Relaxed structures: amorphous Ge9Si9S82

A learned potential made each cell by melting and quenching, and set its density. DFT then relaxed only the atoms.

A cell of the glass (Ge7S65Si7), relaxed in r2SCAN-D3:
79
Lattice="13.2005 0 0 0 13.2005 0 0 0 13.2005" pbc="T T T"
Si 2.562 7.256 0.137
S 10.207 0.275 0.388
S 4.47 6.353 0.407
S 7.29 8.699 0.364
S 0.868 6.038 0.588
S 10.951 3.531 0.657
S 11.876 8.8 0.909
S 7.455 11.751 1.245
S 7.608 2.626 1.3
S 12.704 2.708 1.443
Si 9.665 2.038 1.486
S 10.582 7.274 1.487
S 2.174 8.876 1.506
S 9.491 11.921 1.548
S 3.984 12.295 1.589
Si 0.366 7.777 1.738
S 3.187 0.92 2.04
S 0.089 3.908 2.991
S 1.423 0.545 3.064
S 3.749 3.94 3.255
Ge 7.747 2.426 3.516
S 9.885 1.835 3.589
S 8.33 5.71 3.588
S 3.114 5.849 3.583
Si 10.999 7.516 3.581
S 13.116 7.419 3.809
S 6.312 0.825 4.084
S 10.16 9.397 4.232
S 4.706 6.924 4.338
S 7.281 4.346 4.631
S 10.234 5.768 4.553
S 11.878 10.542 4.674
S 12.921 3.034 4.832
Ge 1.606 1.817 4.913
S 3.536 2.922 5.033
S 3.955 11.625 5.319
Ge 6.783 0.533 6.233
S 2.19 8.702 6.303
Ge 3.966 7.358 6.408
S 7.541 11.641 6.364
S 11.166 13.188 6.428
S 11.844 11.197 6.573
Si 3.687 10.122 6.838
S 1.495 0.771 6.883
S 8.408 1.867 6.995
Ge 3.469 12.958 7.036
S 5.402 8.869 7.165
S 5.137 1.108 7.624
S 3.485 5.576 7.66
Si 9.592 0.289 7.837
S 11.527 4.282 8.061
S 10.081 7.914 8.12
S 8.396 11.772 8.249
S 5.338 5.126 8.484
S 3.192 11.321 8.525
S 0.273 4.596 8.637
Ge 10.414 5.928 9.103
S 13.186 9.397 9.283
S 8.408 5.059 9.575
S 10.376 0.956 9.721
Si 11.25 8.578 9.791
S 12.841 11.398 9.774
S 2.885 1.79 9.866
S 0.933 1.92 10.505
S 5.01 4.925 10.484
S 8.647 1.796 10.572
S 0.504 3.937 10.569
S 11.552 6.728 10.842
S 4.138 8.588 10.837
S 10.202 10.115 10.886
S 9 3.718 11.06
S 2.307 7.71 11.266
S 4.163 1.632 11.48
S 11.896 11.138 11.543
Ge 5.349 6.877 11.599
S 4.671 12.853 11.638
S 7.511 7.506 11.943
S 7.043 10.665 12.786
S 3.325 11.906 12.875

A cell of the glass (Ge7S65Si7), relaxed in r2SCAN-D3:
79
Lattice="13.2005 0 0 0 13.2005 0 0 0 13.2005" pbc="T T T"
S 13.019 3.791 0.006
S 1.228 0.6 0.098
Si 12.601 1.696 0.065
S 8.372 2.084 0.431
S 0.231 11.952 0.475
S 11.184 7.377 0.712
Si 9.735 0.479 0.787
S 7.557 6.972 0.832
S 4.826 9.888 0.834
S 11.168 9.366 1.311
Ge 2.646 9.887 1.287
S 5.497 0.273 1.403
S 11.492 1.152 1.818
Ge 3.562 6.573 1.817
S 8.89 12.02 1.79
S 6.106 3.934 1.967
S 2.663 4.546 2.143
S 1.851 7.963 2.103
Si 7.991 2.983 2.313
Ge 4.761 11.573 2.304
Si 6.73 5.913 2.473
S 9.453 4.491 2.776
Ge 7.18 13.048 2.793
S 2.617 11.487 2.855
S 11.739 9.328 3.286
S 5.115 6.976 3.368
S 7.915 1.602 3.943
S 8.265 5.739 3.955
S 6.217 11.438 3.991
S 2.414 4.48 4.178
S 9.968 9.459 4.381
S 3.901 1.58 4.82
S 4.066 3.643 5.018
S 9.942 11.359 5.12
S 0.509 0.343 5.286
S 11.381 2.81 5.405
S 11.7 6.045 5.355
S 0.35 6.709 6.019
Si 2.281 1.15 6.165
S 10.979 4.524 6.517
Si 12.902 1.864 6.557
S 13.16 8.609 6.694
S 1.477 2.929 7.038
S 10.88 11.127 6.999
S 6.61 12.935 7.273
S 5.418 9.541 7.433
S 3.077 13.012 7.627
S 5.958 4.323 7.936
S 11.932 1.186 8.314
S 3.518 9.487 8.279
Si 6.393 11.17 8.458
S 9.684 11.837 8.45
S 1.327 12.207 8.477
S 4.885 2.698 8.604
S 0.186 8.833 8.718
Ge 6.553 1.204 8.963
S 8.315 10.351 8.972
S 8.832 6.037 9.073
S 8.422 2.348 9.35
S 3.534 6.35 9.292
S 0.338 0.438 9.484
Ge 7.451 4.357 9.596
S 1.548 5.715 9.591
S 11.6 8.533 9.72
S 3.595 8.306 9.954
S 5.174 11.615 10.163
S 1.663 3.83 10.369
S 11.812 6.778 10.782
S 8.684 7.206 10.766
S 6.747 7.923 10.796
S 6.356 13.18 10.827
S 11.263 1.538 11.604
S 6.61 4.33 11.655
S 10.243 12.975 12.049
S 1.745 3.821 12.427
Ge 6.198 6.42 12.357
S 12.739 7.17 12.574
S 1.361 10.569 12.74
S 4.019 6.635 12.83

A cell of the glass (Ge7S64Si7), relaxed in r2SCAN-D3:
78
Lattice="13.1436 0 0 0 13.1436 0 0 0 13.1436" pbc="T T T"
Ge 8.404 8.482 0.011
S 12.876 7.975 0.067
Si 4.58 12.684 0.162
S 8.376 1.072 0.345
S 12.841 3.78 0.465
S 3.135 5.65 0.574
S 1.492 2.834 0.823
S 9.81 6.872 0.764
S 4.688 1.555 0.871
S 3.364 9.178 1.142
Ge 2.341 7.326 1.82
S 7.215 9.138 1.775
S 2.653 4.123 1.89
S 5.218 11.709 1.949
S 8.515 5.891 2.04
S 0.124 7.57 2.037
S 11.97 4.108 2.302
S 11.626 11.637 2.63
Si 5.112 0.533 2.712
S 0.164 13.073 2.741
S 11.143 2.378 3.002
Ge 8.15 7.744 3.237
S 3.316 6.803 3.748
S 6.812 1.185 3.812
S 10.151 8.517 3.887
S 12.656 1.332 3.998
S 10.336 12.254 3.991
S 3.599 0.779 4.195
S 6.812 7.21 4.937
S 0.881 9.353 4.871
S 4.456 9.977 5.13
Si 5.258 1.596 5.239
Ge 2.896 8.413 5.231
S 0.342 5.733 5.268
S 10.235 5.031 5.411
S 7.567 10.671 5.398
S 5.119 3.716 5.57
Ge 9.542 9.673 5.677
Si 6.255 9.069 5.824
S 3.09 3.945 5.883
S 10.873 11.457 5.858
S 12.134 4.369 6.007
S 13.047 9.007 6.671
S 1.54 0.285 6.758
S 9.084 5.083 7.048
Si 0.7 7.037 6.953
S 8.485 3.052 7.209
S 2.806 7.375 7.184
S 5.668 1.074 7.269
S 9.673 8.261 7.415
S 1.034 2.063 7.646
S 5.288 12.229 7.725
S 2.665 3.322 7.818
S 6.043 8.668 7.921
S 1.941 11.935 8.116
S 13.04 6.113 8.692
Si 8.04 8.725 8.707
S 3.734 12.384 9.042
Si 8.318 2.954 9.33
S 8.263 10.683 9.531
S 6.384 3.739 9.743
S 8.293 0.882 9.817
S 0.198 7.647 10.04
S 10.069 3.908 10.128
S 8.279 7.144 10.144
S 2.949 9.341 10.577
S 9.999 10.35 10.621
S 2.167 7.454 10.736
S 6.945 7.729 11.622
S 5.831 12.289 11.64
Ge 7.071 1.017 11.656
S 6.016 3.016 11.652
S 9.767 3.792 12.181
Ge 2.256 10.109 12.595
S 9.456 10.395 12.596
S 10.129 1.85 12.748
S 2.551 12.321 12.733
S 0.031 9.993 12.868

A cell of the glass (Ge7S64Si7), relaxed in r2SCAN-D3:
78
Lattice="13.1436 0 0 0 13.1436 0 0 0 13.1436" pbc="T T T"
S 2.653 9.75 0.13
S 1.298 4.221 0.309
S 6.252 11.02 0.326
S 10.688 3.216 0.579
Ge 9.055 4.753 0.564
S 7.588 9.515 0.758
S 5.242 7.173 1.297
S 12.931 0.179 1.735
Ge 3.402 8.417 1.747
S 11.469 11.921 1.651
S 12.634 10.133 1.791
S 4.012 12.937 1.9
S 7.592 1.004 2.028
Ge 6.202 12.382 2.121
S 6.717 8.308 2.17
S 3.805 1.789 2.34
S 11.613 3.928 2.298
S 1.794 7.011 2.445
S 11.377 8.7 2.515
S 8.856 5.426 2.702
S 3.728 9.868 3.406
S 10.006 3.92 3.547
S 7.653 1.237 4.098
S 2.774 1.918 4.113
S 6.71 11.352 4.072
Ge 1.925 7.581 4.59
Si 11.736 8.716 4.641
S 8.333 12.549 4.623
S 3.97 8.462 4.914
S 11.579 0.864 5.246
S 0.565 9.254 5.193
S -0.001 12.707 5.219
S 11.055 6.822 5.354
S 4.077 2.382 5.631
S 12.444 2.732 5.663
S 1.663 5.667 5.712
S 10.435 10.002 5.741
S 7.798 7.562 6.166
S 4.941 0.658 6.31
Si 9.837 8.111 6.536
S 11.211 3.516 7.119
S 2.496 11.102 7.157
Ge 0.674 12.353 7.354
S 1.993 6.366 7.646
S 3.885 7.029 7.668
S 5.11 5.317 7.908
Ge 3.504 12.994 7.866
S 7.032 8.228 7.988
S 1.666 1.04 8.199
S 9.657 1.003 8.452
S 12.191 8.024 8.637
S 12.06 11.821 8.62
S 11.327 2.26 8.715
S 10.121 7.959 8.655
Si 6.616 6.364 8.971
S 8.168 4.969 9.321
S 4.877 12.604 9.616
Ge 12.486 9.954 9.728
S 8.661 1.029 10.224
S 1.482 9.892 10.337
S 0.153 4.554 10.422
S 3.067 2.946 10.704
S 6.197 7.022 10.947
S 9.358 11.017 10.985
Si 7.766 5.627 11.333
S 3.678 12.883 11.263
S 2.793 6.733 11.439
S 11.06 10.053 11.511
Si 1.134 3.092 11.639
S 9.646 13.02 11.602
S 13.087 1.318 11.685
S 4.088 1.628 11.931
Si 1.648 8.468 11.918
Si 0.973 5.76 11.987
S 9.398 6.513 12.374
S 12.99 7.48 12.546
S 7.26 3.996 12.614
S 0.864 0.121 13.118

A cell of the glass (Ge7S64Si7), relaxed in r2SCAN-D3:
78
Lattice="13.1436 0 0 0 13.1436 0 0 0 13.1436" pbc="T T T"
Si 10.092 11.01 0.006
S 2.61 4.424 0.239
S 12.497 5.966 0.165
S 3.381 0.983 0.451
S 4.667 10.989 0.63
S 0.021 2.519 0.699
Ge 7.709 9.673 0.748
S 6.876 2.379 0.912
S 1.444 9.148 0.872
S 9.861 9.183 1.073
Si 2.114 2.554 1.151
S 10.967 12.628 1.162
S 7.492 5.846 1.794
S 13.015 9.858 1.947
Ge 3.038 10.294 2.005
S 9.379 12.912 2.401
Si 3.368 0.505 2.538
Si 7.151 3.856 2.475
S 3.851 7.139 2.543
S 6.881 10.072 2.798
S 2.031 12.046 2.961
S 2.393 2.27 3.24
Ge 5.835 6.283 3.246
S 10.906 6.524 3.211
S 5.363 0.209 3.297
S 8.764 2.914 3.516
S 5.447 4.146 3.734
S 3.634 8.87 3.652
S 13.133 8.901 3.824
S 7.961 8.716 3.926
S 11.248 8.29 4.245
S 9.925 11.907 4.22
S 11.055 4.941 4.525
S 6.605 7.556 4.925
S 9.176 4.322 4.997
S 12.953 1.028 5.372
Si 5.292 12.734 5.367
S 1.936 4.862 5.636
S 8.788 12.806 5.589
S 0.626 6.422 5.712
S 3.865 11.237 5.867
S 7.047 11.645 5.93
S 0.198 12.377 6.267
S 3.025 1.485 6.52
S 3.711 5.251 6.596
S 5.06 1.186 6.787
S 12.486 2.424 6.848
Ge 2.349 12.523 6.915
S 10.54 2.231 7.321
S 12.601 6.181 7.405
S 1.801 8.865 7.375
S 11.444 9.536 8.289
S 3.551 4.39 8.459
Ge 0.004 8.089 8.476
S 2.894 9.842 8.813
S 2.154 11.746 9.034
S 10.509 1.117 9.154
S 6.346 7.502 9.186
S 8.499 1.185 9.409
S 8.464 10.165 9.486
S 7.917 3.178 9.586
S 3.491 5.917 9.837
Si 10.365 9.436 10.134
S 11.771 4.58 10.206
S 5.439 6.112 10.412
S 0.574 4.026 10.641
S 0.552 7.827 10.61
Ge 6.774 9.185 10.61
S 5.331 10.948 10.656
S 9.987 7.491 10.937
Ge 11.98 6.56 11.216
S 11.363 10.834 11.44
S 8.137 3.947 11.461
S 3.875 10.332 11.909
S 6.355 3.547 12.449
S 6.742 8.152 12.581
Si 0.561 4.283 12.779
S 8.065 11.554 12.752

A cell of the glass (Ge7S64Si7), relaxed in r2SCAN-D3:
78
Lattice="13.1436 0 0 0 13.1436 0 0 0 13.1436" pbc="T T T"
S 10.731 8.199 0.005
S 6.335 0.656 0.069
S 8.44 5.508 0.242
S 8.361 10.898 0.197
S 5.062 4.232 0.365
S 1.143 8.617 0.351
S 13.015 2.919 0.525
Ge 0.161 10.65 0.505
Ge 8.3 13.05 0.799
Ge 3.566 10.705 0.907
S 1.799 12.101 0.9
Ge 9.981 9.85 1.299
S 4.511 5.909 1.448
S 2.702 8.795 1.68
S 11.734 10.999 2.082
S 12.597 4.013 2.204
S 8.065 5.207 2.304
S 5.013 11.575 2.409
S 2.757 2.162 2.512
S 1.062 5.293 2.467
S 7.393 3.367 2.702
S 9.259 2.294 2.887
S 8.669 0.363 2.976
S 8.928 8.738 2.954
Si 2.549 4.088 3.403
S 4.321 5.29 3.424
S 5.69 9.933 3.523
S 7.688 10.125 3.887
S 0.13 0.269 4.07
Si 3 1.639 4.574
S 5.021 1.053 5.02
S 11.85 12.273 4.984
S 1.707 9.381 5.061
S 1.955 13.007 5.068
S 2.376 3.487 5.451
S 13.001 6.601 5.549
S 10.58 0.297 6.024
S 5.759 2.811 5.952
S 4.905 7.779 6.017
S 11.265 3.698 6.421
Si 0.549 8.361 6.533
Si 3.223 9.033 6.527
S 7.379 2.173 6.985
Si 11.987 5.569 7.108
S 4.012 10.965 7.07
S 12.085 9.579 7.213
S 6.012 10.428 7.397
S 5.81 8.444 7.784
S 10.268 6.611 7.855
S 0.802 1.591 7.968
S 2.046 8.095 8.041
S 11.032 13.123 8.126
Ge 12.326 3.063 8.315
S 12.988 12.874 8.277
S 4.263 1.537 8.589
S 0.248 4.985 8.621
Si 11.204 8.316 8.704
Ge 6.464 1.629 8.977
S 9.784 9.531 9.736
S 7.406 12.992 9.911
S 10.987 2.52 10.041
S 12.576 7.798 10.262
S 2.503 12.413 10.372
S 3.663 0.908 10.493
S 3.537 10.597 10.516
S 6.992 3.039 10.651
S 3.657 4.972 10.662
S 6.316 6.901 11.051
S 11.101 4.209 11.208
S 4.226 6.806 11.28
Ge 11.335 9.297 11.329
Si 7.581 1.214 11.568
S 12.386 11.207 11.686
S 12.972 4.191 12.056
S 4.758 10.714 12.141
S 3.403 3.811 12.435
S 9.5 1.132 12.523
S 7.357 7.173 12.778
